Relaxed structures from a DFT study of anatase TiO2 with 1 Sc for Ti and 1 Cl for O in 8 formula units; lowest arrangement found, stress-free

They can include metastable forms, forms that only their symmetry keeps from distorting, and reference structures, such as a clean host or a free molecule. Many lattices were held, and may come from another functional. Learned potentials proposed many of the starting structures, and made any amorphous part.

A crystal, started in the anatase structure (1 Cl, 15 O, 1 Sc and 7 Ti atoms), loosely relaxed in PBEsol with the lattice free:
24
Lattice="3.7866 3.9549 0.0294 3.7812 -3.9495 0.0196 -0.0612 -0.0119 -9.5715" pbc="T T T"
Ti 3.756 0.001 -9.459
Ti 3.762 3.87 -9.478
O 3.718 -1.884 -9.185
O 3.805 2.041 -9.133
O 3.74 -3.891 -7.579
O 3.743 0.072 -7.568
Ti 3.73 -1.988 -7.249
Ti 3.733 1.979 -7.186
O 1.847 -1.926 -6.886
O 5.633 -1.922 -6.823
O 3.8 -1.876 -5.292
O 3.66 2.079 -5.232
Sc 1.838 -1.864 -4.842
Ti 5.598 -1.874 -4.793
O 5.599 0.025 -4.221
O 1.828 0.184 -4.239
O 5.508 -1.873 -2.664
Cl 2.629 -1.88 -2.447
Ti 5.589 -0.092 -2.306
Ti 1.817 0.305 -2.314
O 3.859 0.388 -1.913
O 3.867 3.747 -1.928
O 5.716 -0.012 -0.311
O 1.925 0.165 -0.33

A crystal, started in the anatase structure (1 Cl, 15 O, 1 Sc and 7 Ti atoms), loosely relaxed in PBEsol with the lattice free:
24
Lattice="4.364 3.7376 -0.0554 4.3352 -3.7082 -0.0439 0.1204 0.0144 -9.3688" pbc="T T T"
O 4.417 -1.804 -9.202
O 4.641 1.869 -9.157
O 4.389 3.683 -7.565
O 4.707 0.088 -7.54
Sc 4.142 -1.798 -7.137
Ti 4.792 1.91 -7.084
Cl 2.31 1.643 -6.74
O 2.225 -1.705 -6.643
O 4.698 1.868 -5.18
O 4.261 -1.824 -4.978
Ti 6.413 1.915 -4.718
Ti 5.955 -1.845 -4.489
O 6.573 -0.036 -4.364
O 2.16 0.051 -4.223
O 2.226 -1.867 -2.673
O 6.309 -1.819 -2.628
Ti 6.916 0.023 -2.405
Ti 2.427 0.003 -2.202
O 4.32 3.648 -2.09
O 4.189 0.095 -1.918
O 6.591 -0.014 -0.523
O 1.973 0.044 -0.411
Ti 0.188 -0.005 -0.089
Ti 4.811 0.007 -0.131

A crystal, started in the anatase structure (ScTi7O15Cl), loosely relaxed in PBEsol with the lattice free:
{"group": "Cm", "cell": {"a": 7.611, "b": 7.774, "c": 9.663, "beta": 90.85}, "sites": [["Cl", "2a", 0.3638, 0.5, 0.5124], ["O", "2a", 0.0031, 0.5, 0.8052], ["O", "2a", 0.0152, 0.5, 0.2086], ["O", "2a", 0.2379, 0, 0.5366], ["O", "2a", 0.2494, 0.5, 0.967], ["O", "2a", 0.25, 0, 0.976], ["O", "2a", 0.4905, 0.5, 0.811], ["O", "2a", 0.4975, 0.5, 0.2149], ["O", "4b", 0.0007, 0.2502, 0.0475], ["O", "4b", 0.0142, 0.2911, 0.4537], ["O", "4b", 0.2381, 0.2662, 0.6947], ["O", "4b", 0.2562, 0.2381, 0.2903], ["Sc", "2a", 0.2441, 0, 0.757], ["Ti", "2a", 0.0032, 0, 0.0116], ["Ti", "2a", 0.2476, 0.5, 0.7665], ["Ti", "2a", 0.4975, 0, 0.0061], ["Ti", "4b", 0.0055, 0.2542, 0.2459], ["Ti", "4b", 0.2404, 0.2298, 0.4949]]}

A crystal, started in the anatase structure (ScTi7O15Cl), loosely relaxed in PBEsol with the lattice free:
{"group": "Cm", "cell": {"a": 7.572, "b": 7.861, "c": 9.599, "beta": 90.78}, "sites": [["Cl", "2a", 0.1476, 0.5, 0.4881], ["O", "2a", 0.0004, 0.5, 0.7851], ["O", "2a", 0.0131, 0, 0.1975], ["O", "2a", 0.2502, 0, 0.031], ["O", "2a", 0.2506, 0.5, 0.0266], ["O", "2a", 0.2692, 0, 0.4655], ["O", "2a", 0.4908, 0.5, 0.7907], ["O", "2a", 0.494, 0, 0.1915], ["O", "4b", 0.2449, 0.2395, 0.7108], ["O", "4b", 0.2571, 0.24, 0.303], ["O", "4b", 0.4879, 0.2886, 0.5442], ["O", "4b", 0.4995, 0.2504, 0.9533], ["Sc", "2a", 0.254, 0.5, 0.2395], ["Ti", "2a", 0.0018, 0.5, 0.9877], ["Ti", "2a", 0.0018, 0, 0.9929], ["Ti", "2a", 0.2566, 0, 0.2424], ["Ti", "4b", 0.2592, 0.2255, 0.5035], ["Ti", "4b", 0.4955, 0.2543, 0.7553]]}

A crystal, started in the anatase structure (1 Cl, 15 O, 1 Sc and 7 Ti atoms), loosely relaxed in PBEsol with the lattice free:
24
Lattice="3.97 3.7825 0.0071 3.9752 -3.7876 0.0056 -0.0153 -0.002 -9.5941" pbc="T T T"
Ti 0.205 -0.13 -9.509
O 4.247 -1.795 -9.27
O 3.67 1.965 -9.289
O 3.814 0.131 -7.668
O 0.243 -0.048 -7.635
Sc 4.032 -1.832 -7.152
Ti 3.96 1.902 -7.075
O 6.043 -1.717 -6.685
O 5.911 1.826 -6.706
O 3.961 -1.83 -5.073
O 3.949 1.862 -5.141
Ti 2.165 -1.852 -4.849
Ti 2.123 1.91 -4.812
O 1.886 0.037 -4.44
O 5.952 0.02 -4.377
O 1.987 -1.843 -2.833
O 2.034 1.897 -2.77
Ti 1.712 0.017 -2.495
Ti 5.862 0.032 -2.507
O 7.905 0.014 -1.999
O 4.115 -0.012 -1.948
O 1.981 -0.167 -0.522
Cl 5.997 0.689 -0.057
Ti 3.78 -0.097 -0.035

A crystal, started in the anatase structure (1 Cl, 15 O, 1 Sc and 7 Ti atoms), relaxed in PBEsol with the lattice free:
24
Lattice="3.8916 3.8065 -0.0266 3.8896 -3.8045 0.0282 -0.002 0.0684 -9.6584" pbc="T T T"
Sc 3.927 3.825 -9.629
Ti 3.924 0.046 -9.511
O 3.931 -1.818 -9.122
O 3.928 1.891 -9.093
O 3.912 0.044 -7.573
O 0.016 0.047 -7.486
Ti 3.909 -1.876 -7.183
Ti 3.9 1.972 -7.157
O 1.97 -1.852 -6.782
O 1.967 1.947 -6.81
O 3.916 -1.753 -5.225
O 3.926 1.913 -5.192
Ti 1.948 -1.836 -4.873
Ti 5.771 -1.828 -4.858
O 5.954 0.072 -4.452
O 1.875 0.074 -4.449
O 2.296 -1.784 -2.863
O 5.549 -1.779 -2.852
Ti 1.827 -0.067 -2.475
Ti 6.035 -0.058 -2.473
Cl 3.925 0.872 -2.314
O 3.93 3.72 -2.098
O 2.11 -0.094 -0.541
O 5.748 -0.085 -0.544

A crystal, started in the anatase structure (1 Cl, 15 O, 1 Sc and 7 Ti atoms), relaxed in r2SCAN+rVV10 with the lattice free:
24
Lattice="3.895 3.8075 -0.0287 3.8935 -3.8061 0.0305 -0.0022 0.0739 -9.6618" pbc="T T T"
Sc 3.926 3.827 -9.632
Ti 3.925 0.049 -9.51
O 3.928 -1.816 -9.125
O 3.924 1.892 -9.098
O 3.919 0.047 -7.574
O 0.02 0.05 -7.481
Ti 3.915 -1.874 -7.184
Ti 3.908 1.975 -7.156
O 1.974 -1.851 -6.783
O 1.969 1.95 -6.812
O 3.919 -1.734 -5.228
O 3.927 1.904 -5.197
Ti 1.972 -1.834 -4.871
Ti 5.791 -1.828 -4.86
O 1.858 0.076 -4.454
O 5.98 0.075 -4.456
O 2.308 -1.775 -2.861
O 5.539 -1.771 -2.853
Ti 1.821 -0.061 -2.472
Ti 6.038 -0.054 -2.472
Cl 3.925 0.871 -2.338
O 3.929 3.717 -2.101
O 2.108 -0.092 -0.54
O 5.748 -0.085 -0.541

A crystal, started in the anatase structure (ScTi7O15Cl), relaxed in LDA with the lattice free:
{"group": "Cm", "cell": {"a": 7.549, "b": 7.706, "c": 9.575, "beta": 90.83}, "sites": [["Cl", "2a", 0.1119, 0.5, 0.763], ["O", "2a", 0.2362, 0.5, 0.0595], ["O", "2a", 0.2434, 0.5, 0.4648], ["O", "2a", 0.2488, 0, 0.0533], ["O", "2a", 0.2604, 0, 0.4578], ["O", "2a", 0.4839, 0.5, 0.785], ["O", "2a", 0.4949, 0, 0.2162], ["O", "2a", 0.4956, 0.5, 0.2248], ["O", "4b", 0.0018, 0.2389, 0.5388], ["O", "4b", 0.2462, 0.2499, 0.2957], ["O", "4b", 0.2594, 0.2083, 0.7027], ["O", "4b", 0.4835, 0.2345, 0.9438], ["Sc", "2a", 0.4898, 0.5, 0.0056], ["Ti", "2a", 0.2434, 0, 0.2549], ["Ti", "2a", 0.2487, 0.5, 0.2601], ["Ti", "2a", 0.493, 0, 0.0148], ["Ti", "4b", 0.2509, 0.246, 0.4949], ["Ti", "4b", 0.4877, 0.2699, 0.7436]]}
